Relaxed crystal structures

AgBI4 (P-42c), relaxed in r2SCAN+rVV10:
{"group": "P-42c", "cell": {"a": 6.375, "c": 10.685}, "sites": [["Ag", "2e", 0, 0, 0], ["B", "2b", 0.5, 0, 0.25], ["I", "8n", 0.2207, 0.3053, 0.6331]]}

LiAlI4 (P-42c), relaxed in r2SCAN+rVV10:
{"group": "P-42c", "cell": {"a": 6.312, "c": 11.595}, "sites": [["Li", "2e", 0, 0, 0], ["Al", "2b", 0.5, 0, 0.25], ["I", "8n", 0.2463, 0.2724, 0.6267]]}

CsAlI4 (I41/amd), relaxed in r2SCAN+rVV10:
{"group": "I4_1/amd", "origin": 2, "cell": {"a": 11.54, "c": 9.437}, "sites": [["Cs", "4a", 0, 0.75, 0.125], ["Al", "4b", 0, 0.25, 0.375], ["I", "16h", 0, 0.0705, 0.2183]]}

MgBeI4 (P-42c), relaxed in r2SCAN+rVV10:
{"group": "P-42c", "cell": {"a": 6.254, "c": 11.196}, "sites": [["Mg", "2e", 0, 0, 0], ["Be", "2b", 0.5, 0, 0.25], ["I", "8n", 0.24, 0.2814, 0.6312]]}

RaSrI4 (P4/mmm), relaxed in r2SCAN+rVV10:
{"group": "P4/mmm", "cell": {"a": 5.78, "c": 8.254}, "sites": [["Ra", "1a", 0, 0, 0], ["Sr", "1d", 0.5, 0.5, 0.5], ["I", "4i", 0, 0.5, 0.2622]]}

BaMgI4 (P4/nbm), relaxed in r2SCAN+rVV10:
{"group": "P4/nbm", "origin": 2, "cell": {"a": 8.422, "c": 7.203}, "sites": [["Ba", "2a", 0.25, 0.25, 0], ["Mg", "2c", 0.75, 0.25, 0], ["I", "8m", 0.9237, 0.0763, 0.2491]]}

SrBeI4 (P4/nbm), relaxed in r2SCAN+rVV10:
{"group": "P4/nbm", "origin": 2, "cell": {"a": 8.06, "c": 6.796}, "sites": [["Sr", "2a", 0.25, 0.25, 0], ["Be", "2c", 0.75, 0.25, 0], ["I", "8m", 0.9119, 0.0881, 0.2378]]}

BaBeI4 (P4/nbm), relaxed in r2SCAN+rVV10:
{"group": "P4/nbm", "origin": 2, "cell": {"a": 8.376, "c": 6.725}, "sites": [["Ba", "2a", 0.25, 0.25, 0], ["Be", "2c", 0.75, 0.25, 0], ["I", "8m", 0.9067, 0.0933, 0.239]]}

BaBeI4 (P4/nbm), relaxed in r2SCAN+rVV10:
{"group": "P4/nbm", "origin": 2, "cell": {"a": 8.255, "c": 6.641}, "sites": [["Ba", "2a", 0.25, 0.25, 0], ["Be", "2d", 0.75, 0.25, 0.5], ["I", "8m", 0.911, 0.089, 0.2644]]}

MgBeI4 (I-42m), relaxed in r2SCAN+rVV10:
{"group": "I-42m", "cell": {"a": 5.883, "c": 12.359}, "sites": [["Be", "2a", 0, 0, 0], ["Mg", "2b", 0, 0, 0.5], ["I", "8i", 0.2267, 0.2267, 0.1245]]}

MgBeI4 (I41/a), relaxed in r2SCAN+rVV10:
{"group": "I4_1/a", "origin": 1, "cell": {"a": 5.887, "c": 24.801}, "sites": [["Be", "4a", 0, 0, 0], ["Mg", "4b", 0, 0, 0.5], ["I", "16f", 0.2293, 0.2252, 0.062]]}

MgBeI4 (I41/a), relaxed in r2SCAN:
{"group": "I4_1/a", "origin": 1, "cell": {"a": 5.931, "c": 25.934}, "sites": [["Be", "4a", 0, 0, 0], ["Mg", "4b", 0, 0, 0.5], ["I", "16f", 0.2277, 0.226, 0.0591]]}
